Crystal record: Y2Ag5PtP2 (Fmm2)

Y2Ag5PtP2 was built from YPt3P (P4mm; itself a constructed crystal) by replacing 83.3% of the Pt by Ag in an ordered pattern.

Structure relaxed by r2SCAN in a DFT program. Relaxed separately: PBEsol and the machine-learned potential PET-MAD-S 1.6.

Computing times, on virtual CPUs of a shared AMD EPYC server
Method | k-points | One run
r2SCAN | 6×6×6 | 2.3 min on 1 CPU
PBEsol | 6×6×6 | 70 s on 1 CPU
PET-MAD-S 1.6 | n/a | 1.5 s on 1 CPU
One run is the wall time to compute the 10-atom cell from scratch, at fixed geometry with those k-points, plus any analysis of its bands, orbitals and charges, which differs between methods.

The formation energy's elemental references include orthorhombic P. The density of states is a broadened average over interpolated bands, and can be 20% or more from the value at the Fermi level itself.

The crystal is orthorhombic (Fmm2). Its primitive cell in JSON:
{"lattice_angstrom": [[3.8672, -4.0774, 0.0], [3.8672, 4.0774, 0.0], [-3.8672, 0.0, 6.1494]], "species": ["P", "P", "Y", "Y", "Ag", "Ag", "Ag", "Ag", "Ag", "Pt"], "fractional": [[0.4081, 0.9081, 0.8025], [0.8943, 0.3943, 0.8025], [0.9673, 0.9593, 0.9266], [0.4593, 0.4673, 0.9266], [0.0517, 0.5517, 0.2011], [0.6495, 0.1495, 0.2011], [0.9949, 0.9949, 0.4898], [0.4949, 0.4949, 0.4898], [0.4788, 0.9788, 0.4576], [0.0365, 0.5365, 0.573]]}

At 0 K, r2SCAN finds no imaginary vibration at the zone centre. Its r2SCAN energy of mixing from YPt3P and YAg3P in the P4mm structure is +16 meV/atom.

Property | r2SCAN | PBEsol | PET-MAD-S 1.6
Formation energy (eV/atom) | −0.522 | −0.500 | −0.539
Volume per atom (Å³) | 19.39 | 18.63 | 19.43
Bulk modulus (GPa) | n/a | 105 | 81
Density of states within 0.4 eV of E_F (states/eV per atom) | 0.29 | 0.32 | n/a
Shear modulus (GPa) | n/a | 37 | 35

It has no band gap in r2SCAN.